Relaxed point defects in CuZnMgAlSe4 (I-4)

Each is one defect in a periodic cell, named by the atoms that it adds and removes. Nearby atoms may have rearranged, and its site needn't be the most stable one. Unless it was free, the lattice is the bulk crystal's, which may come from another functional.

Li in place of one Mg atom (Al12Cu12LiMg11Se48Zn12, charge -1), relaxed in r2SCAN:
96
Lattice="-8.6055 -8.6055 -5.5928 8.6055 -8.6055 -5.5928 5.737 -5.737 11.1856" pbc="T T T"
Cu 0.021 -17.198 -11.164
Se 1.469 -15.847 -9.79
Li -0.001 -14.348 -8.392
Se 1.523 -18.579 -6.957
Se 1.503 -12.877 -6.989
Se -4.215 -12.846 -6.961
Cu 2.865 -20.075 -5.594
Cu 2.853 -14.324 -5.61
Zn -5.725 -11.474 -5.601
Zn 0.026 -11.514 -5.643
Zn 5.739 -11.46 -5.584
Cu -2.87 -8.612 -5.597
Cu 2.87 -8.609 -5.587
Se 4.362 -18.73 -4.221
Se 1.368 -15.697 -4.236
Se -1.374 -12.998 -4.236
Se 4.365 -12.994 -4.233
Se -4.359 -9.962 -4.225
Se 1.359 -9.961 -4.237
Se 7.105 -9.947 -4.221
Se -1.378 -7.255 -4.224
Se 4.366 -7.262 -4.227
Mg 2.858 -17.206 -2.795
Al 0 -14.344 -2.81
Al 5.734 -14.336 -2.795
Mg -2.863 -11.481 -2.807
Mg 2.863 -11.474 -2.811
Mg 8.606 -11.456 -2.795
Al -5.76 -8.588 -2.827
Al 0.001 -8.611 -2.801
Al 5.753 -8.582 -2.764
Mg -2.887 -5.737 -2.794
Mg 2.884 -5.74 -2.798
Se 4.385 -21.448 -1.354
Se -1.352 -15.716 -1.369
Se 4.388 -15.714 -1.365
Se 1.348 -12.97 -1.37
Se 7.092 -12.968 -1.365
Se -1.351 -9.981 -1.364
Se 4.376 -9.99 -1.37
Se -4.394 -7.24 -1.365
Se 1.347 -7.231 -1.369
Se 7.099 -7.206 -1.395
Se -1.355 -4.243 -1.367
Zn 2.894 -20.046 0.046
Cu 5.711 -17.224 0.022
Zn 2.861 -14.35 0.001
Zn -2.866 -14.343 0.003
Zn 8.599 -14.348 0.016
Cu -0.001 -11.478 0.001
Cu 5.735 -11.473 0
Zn -2.879 -8.605 -0.006
Zn 2.868 -8.613 -0.008
Zn 8.567 -8.578 -0.047
Cu 5.747 -5.763 -0.019
Cu -0.003 -5.738 0.001
Se 4.264 -18.577 1.396
Se 1.484 -15.856 1.37
Se 7.233 -15.867 1.37
Se -1.497 -12.822 1.372
Se 4.239 -12.826 1.365
Se 9.979 -12.821 1.369
Se 1.493 -10.125 1.368
Se 7.235 -10.124 1.362
Se -1.497 -7.09 1.368
Se 4.232 -7.088 1.363
Se 1.492 -4.383 1.366
Al 2.889 -17.231 2.767
Al 8.586 -17.234 2.829
Mg 5.731 -14.359 2.797
Mg 0.001 -14.341 2.809
Mg 11.476 -14.335 2.809
Al -2.871 -11.472 2.814
Al 2.865 -11.48 2.801
Al 8.603 -11.468 2.8
Mg -0.009 -8.614 2.808
Mg 5.739 -8.605 2.785
Al 2.864 -5.738 2.796
Se 4.212 -15.844 4.227
Se 9.96 -15.834 4.227
Se 7.252 -12.853 4.225
Se 1.516 -12.84 4.235
Se -1.519 -10.103 4.24
Se 4.219 -10.097 4.224
Se 9.956 -10.106 4.231
Se 1.515 -7.108 4.231
Se 4.218 -4.365 4.229
Zn -0.03 -11.505 5.641
Zn 5.733 -11.479 5.589
Cu 2.865 -8.608 5.598
Cu 8.606 -8.606 5.591
Se 7.108 -9.96 6.956
Se 1.369 -9.95 6.96
Se 4.363 -7.255 6.96
Al 5.739 -8.608 8.392
Se 7.081 -7.235 9.823
